Relaxed structures: I41/amd LuPO4(110) on P21/c ZrO2(110)

3 cells of LuPO4(110) on 2 of ZrO2(110), with [1-11] along [001]; the film is strained by −3.3% and −4.9% in the plane and +5.6% along its normal. The learned potential PET-MAD placed the film on the substrate, for up to three pairs of terminations. DFT then relaxed up to 6 Å on each side of the interface, with the rest of the substrate held and the rest of the film rigid, and the same atoms of each slab alone.

The interface (24 Lu, 176 O, 24 P and 40 Zr atoms), relaxed in r2SCAN+rVV10:
264
Lattice="5.3182 0 0 -1.6613 14.559 0 0 0 51.2" pbc="T T F"
O 2.781 4.173 6.663
O 0.261 4.269 6.718
O -0.569 11.549 6.718
O 1.95 11.453 6.663
O 3.083 7.166 6.793
O 2.252 14.445 6.793
O 1.305 0.494 6.999
Zr 1.434 2.585 7.036
O 0.474 7.774 6.999
Zr 0.604 9.865 7.036
Zr 1.537 5.926 7.163
Zr 0.707 13.206 7.163
O -0.242 2.266 8.158
O -1.073 9.546 8.158
Zr 4.104 4.085 8.29
Zr 3.273 11.365 8.29
Zr 4.939 0.221 8.444
Zr 4.108 7.501 8.444
O 2.435 2.708 8.687
O 1.604 9.987 8.687
O 0.057 5.817 8.754
O -0.774 13.097 8.754
O 2.694 5.721 8.869
O 1.864 13.001 8.869
O 3.739 0.65 10.217
O 2.908 7.93 10.217
O 1.086 0.74 10.298
O 0.255 8.019 10.298
O 4.097 3.644 10.388
O 3.266 10.924 10.388
Zr 1.443 6.253 10.529
Zr 0.613 13.533 10.529
Zr 2.371 2.401 10.733
Zr 1.54 9.68 10.733
O 1.438 4.216 10.972
O 0.607 11.496 10.972
O -0.305 5.966 11.701
O -1.136 13.246 11.701
Zr 4.959 0.512 12.01
Zr 4.128 7.791 12.01
Zr -0.304 3.964 12.202
Zr -1.135 11.244 12.202
O 2.354 6.591 12.309
O 1.523 13.871 12.309
O 0.927 2.185 12.417
O 0.097 9.465 12.417
O 3.587 2.24 12.47
O 2.756 9.519 12.47
O 3.727 4.419 13.863
O 1.068 4.474 13.917
O 2.897 11.699 13.863
O 0.238 11.753 13.917
O 4.96 0.068 14.025
O 4.129 7.347 14.025
Zr 2.3 2.695 14.131
Zr 1.469 9.974 14.131
Zr 2.355 6.147 14.324
Zr 1.524 13.427 14.324
O 2.301 0.693 14.633
O 1.47 7.972 14.633
O 0.525 2.43 15.339
O -0.305 9.709 15.339
Zr -0.359 4.255 15.648
Zr -1.19 11.535 15.648
Zr 0.526 0.428 15.841
Zr -0.304 7.708 15.841
O 3.184 3.055 15.947
O 2.354 10.335 15.947
O 0.927 5.928 16.055
O 3.587 5.983 16.109
O 0.097 13.208 16.055
O 2.756 13.263 16.109
O 4.558 0.883 17.502
O 3.727 8.162 17.502
O 1.899 0.938 17.555
O 1.068 8.217 17.555
O -0.358 3.811 17.663
O -1.189 11.09 17.663
Zr 2.3 6.438 17.77
Zr 1.469 13.717 17.77
Zr 3.185 2.611 17.962
Zr 2.355 9.89 17.962
O 2.301 4.436 18.271
O 1.47 11.716 18.271
O 0.509 6.184 18.972
O -0.309 13.442 18.959
Zr 0.469 0.72 19.222
Zr -0.366 8.013 19.317
Zr 0.531 4.176 19.444
Zr -0.289 11.419 19.469
O 3.166 6.818 19.633
O 2.336 14.095 19.573
O 1.772 2.409 19.675
O 4.415 2.478 19.736
O 0.917 9.635 19.708
O 3.577 9.711 19.796
O 4.535 4.645 21.092
O 1.861 4.736 21.133
O 3.74 11.932 21.084
O 0.485 0.34 21.182
O 1.089 11.84 21.218
Zr 3.104 2.941 21.388
O -0.371 7.56 21.41
Zr 3.185 6.366 21.645
Zr 2.352 10.167 21.61
Zr 2.397 13.631 21.615
O 3.218 1.008 21.902
O 2.237 8.104 22.059
O 1.274 2.652 22.476
Zr 0.392 4.432 22.785
Zr -0.38 11.834 22.833
Zr 1.39 0.566 22.908
O 0.608 9.898 22.977
O 0.934 13.499 23.098
Zr 0.522 7.851 23.246
O 3.713 13.544 23.198
O 3.833 3.605 23.326
O 3.336 10.616 23.258
O 1.762 5.877 23.403
O 4.452 6.118 23.501
O 0.056 1.422 24.465
Lu 3.04 4.923 24.783
O 4.349 8.429 24.886
O 2.441 1.592 24.962
O 1.065 3.725 25.024
O 1.823 7.993 25.001
O -0.062 12.036 25.02
P 1.081 2.21 25.332
O 2.347 12.944 25.361
P 3.136 7.938 25.739
Lu 4.085 0.462 25.929
P 1.027 12.587 25.977
Lu -0.554 10.217 26.056
O 3.453 6.535 26.309
O 0.598 1.868 26.748
O 0.554 13.877 26.687
O 3.115 9.014 26.86
O 1.129 11.386 26.938
O 3.063 4.069 27.192
O 0.452 9.023 27.531
O 3.292 1.586 27.624
O 0.804 6.481 27.603
O 3.803 11.463 27.572
O 3.33 13.996 27.663
P 3.074 2.956 28.269
Lu 1.454 0.583 28.404
Lu 4.364 5.49 28.38
P 0.617 7.764 28.391
P 3.601 12.709 28.444
Lu 2.123 10.219 28.453
O 1.801 2.762 29.109
O 4.241 3.392 29.172
O -0.668 7.521 29.211
O 1.792 8.143 29.301
O 2.418 12.328 29.328
O -0.474 13.057 29.263
O 2.992 5.763 30.037
O 0.663 10.627 30.049
O 2.887 0.24 30.067
O 0.017 0.949 30.062
O 0.544 5.099 30.078
O 3.553 9.924 30.075
P 4.111 0.578 30.914
Lu 0.287 3.005 30.905
P 1.784 5.431 30.914
Lu 3.279 7.858 30.905
P -0.542 10.284 30.914
Lu 0.952 12.711 30.905
O 3.897 1.82 31.775
O 2.003 4.187 31.77
O 1.571 6.673 31.775
O -0.323 9.04 31.77
O -0.756 11.526 31.775
O 2.668 13.893 31.77
O 1.239 1.82 32.544
O 4.231 6.673 32.544
O 1.904 11.526 32.544
O 4.662 4.187 32.552
O 2.336 9.04 32.552
O 0.009 13.893 32.552
P 1.45 0.579 33.407
Lu 2.947 3.005 33.415
P 4.442 5.432 33.407
Lu 0.621 7.858 33.415
P 2.115 10.285 33.407
Lu 3.612 12.711 33.415
O 0.243 0.226 34.267
O 2.65 0.937 34.276
O 3.235 5.079 34.267
O 0.324 5.79 34.276
O 0.908 9.932 34.267
O 3.315 10.643 34.276
O 4.399 2.651 35.063
O 1.487 3.364 35.054
O 2.073 7.504 35.063
O -0.839 8.217 35.054
O -0.254 12.357 35.063
O 2.152 13.07 35.054
Lu 4.109 0.579 35.915
P 0.288 3.005 35.924
Lu 1.783 5.432 35.915
P 3.28 7.858 35.924
Lu -0.543 10.285 35.915
P 0.954 12.711 35.924
O 0.507 1.761 36.78
O 0.075 4.247 36.785
O 3.499 6.614 36.78
O 3.066 9.1 36.785
O 1.173 11.467 36.78
O 0.74 13.953 36.785
O 3.166 1.761 37.562
O 2.735 4.246 37.554
O 0.84 6.614 37.562
O 0.408 9.099 37.554
O 3.831 11.467 37.562
O 3.4 13.952 37.554
Lu 1.451 0.579 38.425
P 2.946 3.006 38.417
Lu 4.443 5.432 38.425
P 0.62 7.859 38.417
Lu 2.116 10.285 38.425
P 3.611 12.712 38.417
O 1.729 2.671 39.273
O 4.158 3.343 39.281
O -0.598 7.524 39.273
O 1.831 8.196 39.281
O 2.394 12.377 39.273
O -0.495 13.049 39.281
O 2.895 0.224 40.104
O 0.005 0.934 40.101
O 0.568 5.077 40.104
O 2.997 5.787 40.101
O 3.56 9.93 40.104
O 0.671 10.64 40.101
P 4.111 0.578 40.949
P 1.784 5.431 40.949
P -0.542 10.284 40.949
Lu 0.287 3.006 40.995
Lu 3.279 7.859 40.995
Lu 0.952 12.712 40.995
O 3.844 1.83 41.785
O 2.052 4.178 41.783
O 1.517 6.683 41.785
O -0.274 9.031 41.783
O -0.809 11.536 41.785
O 2.717 13.884 41.783
O 1.118 1.816 42.729
O 4.775 4.194 42.727
O 4.11 6.669 42.729
O 2.448 9.047 42.727
O 1.783 11.522 42.729
O 0.122 13.901 42.727
Lu 2.947 3.005 43.407
Lu 0.62 7.858 43.407
Lu 3.612 12.711 43.407
P 1.45 0.578 43.636
P 4.442 5.431 43.636
P 2.115 10.284 43.636
O 0.266 0.052 44.441
O 2.634 1.103 44.441
O 3.258 4.905 44.441
O 0.307 5.956 44.441
O 0.932 9.758 44.441
O 3.299 10.809 44.441

The strained slab of I41/amd LuPO4(110) alone (24 Lu, 96 O and 24 P atoms), relaxed in r2SCAN+rVV10:
144
Lattice="5.3182 0 0 -1.6613 14.559 0 0 0 33.6" pbc="T T F"
O 4.4 2.475 7.108
O 1.451 3.535 7.109
O 2.074 7.328 7.108
O -0.876 8.388 7.109
O -0.253 12.181 7.108
O 2.116 13.241 7.109
P 0.266 3.005 7.91
P 3.257 7.859 7.91
P 0.931 12.711 7.91
Lu 4.088 0.579 8.131
Lu 1.761 5.432 8.131
Lu -0.565 10.285 8.131
O 0.588 1.761 8.813
O -0.059 4.25 8.811
O 3.58 6.614 8.813
O 2.933 9.104 8.811
O 1.253 11.467 8.813
O 0.607 13.957 8.812
O 3.18 1.749 9.717
O 2.668 4.263 9.717
O 0.854 6.602 9.717
O 0.342 9.116 9.717
O 3.845 11.455 9.717
O 3.333 13.969 9.717
Lu 1.428 0.579 10.518
Lu 4.42 5.432 10.518
Lu 2.093 10.285 10.518
P 2.924 3.006 10.554
P 0.597 7.859 10.554
P 3.589 12.712 10.554
O 1.708 2.643 11.399
O 4.139 3.369 11.4
O -0.619 7.496 11.399
O 1.813 8.222 11.4
O 2.373 12.349 11.399
O -0.514 13.075 11.4
O 2.872 0.229 12.192
O -0.018 0.931 12.188
O 0.545 5.082 12.192
O 2.974 5.784 12.188
O 3.537 9.935 12.192
O 0.648 10.637 12.188
Lu 0.265 3.005 13.042
Lu 3.256 7.858 13.042
Lu 0.93 12.711 13.042
P 4.088 0.579 13.051
P 1.762 5.432 13.051
P -0.565 10.285 13.051
O 3.874 1.821 13.912
O 1.981 4.187 13.907
O 1.548 6.673 13.912
O -0.346 9.04 13.907
O -0.778 11.527 13.912
O 2.646 13.893 13.907
O 1.216 1.82 14.681
O 4.639 4.187 14.689
O 4.208 6.673 14.681
O 2.313 9.04 14.689
O 1.882 11.526 14.681
O -0.014 13.893 14.689
P 1.428 0.579 15.544
P 4.419 5.432 15.544
P 2.093 10.285 15.544
Lu 2.925 3.006 15.552
Lu 0.598 7.859 15.552
Lu 3.59 12.712 15.552
O 0.221 0.226 16.404
O 2.628 0.937 16.413
O 3.212 5.079 16.404
O 0.301 5.79 16.413
O 0.886 9.932 16.404
O 3.293 10.643 16.413
O 4.377 2.651 17.2
O 1.465 3.364 17.191
O 2.05 7.504 17.2
O -0.862 8.217 17.191
O -0.276 12.357 17.2
O 2.13 13.07 17.191
Lu 4.087 0.579 18.052
P 0.266 3.005 18.061
Lu 1.76 5.432 18.052
P 3.258 7.858 18.061
Lu -0.566 10.285 18.052
P 0.931 12.711 18.061
O 0.485 1.761 18.917
O 0.052 4.247 18.922
O 3.477 6.614 18.917
O 3.044 9.1 18.922
O 1.15 11.467 18.917
O 0.717 13.953 18.922
O 3.144 1.761 19.699
O 2.712 4.246 19.691
O 0.817 6.614 19.699
O 0.386 9.099 19.691
O 3.809 11.467 19.699
O 3.377 13.952 19.691
Lu 1.429 0.579 20.562
P 2.924 3.006 20.554
Lu 4.42 5.432 20.562
P 0.597 7.859 20.554
Lu 2.094 10.285 20.562
P 3.589 12.712 20.554
O 1.706 2.671 21.41
O 4.135 3.343 21.417
O -0.62 7.524 21.41
O 1.809 8.196 21.417
O 2.372 12.377 21.41
O -0.518 13.049 21.417
O 2.872 0.225 22.241
O -0.017 0.934 22.238
O 0.546 5.078 22.241
O 2.975 5.787 22.238
O 3.537 9.931 22.241
O 0.648 10.641 22.238
P 4.088 0.578 23.086
Lu 0.264 3.006 23.133
P 1.762 5.431 23.086
Lu 3.256 7.859 23.133
P -0.565 10.285 23.086
Lu 0.93 12.712 23.133
O 3.821 1.83 23.922
O 2.03 4.178 23.92
O 1.495 6.683 23.922
O -0.297 9.031 23.92
O -0.832 11.536 23.922
O 2.695 13.884 23.92
O 1.095 1.816 24.866
O 4.752 4.194 24.864
O 4.087 6.669 24.866
O 2.426 9.048 24.864
O 1.761 11.522 24.866
O 0.099 13.901 24.864
Lu 2.924 3.005 25.544
Lu 0.597 7.858 25.544
Lu 3.589 12.711 25.544
P 1.427 0.578 25.773
P 4.419 5.431 25.773
P 2.093 10.284 25.773
O 0.244 0.053 26.578
O 2.611 1.103 26.578
O 3.236 4.905 26.578
O 0.285 5.956 26.578
O 0.909 9.758 26.578
O 3.277 10.809 26.578
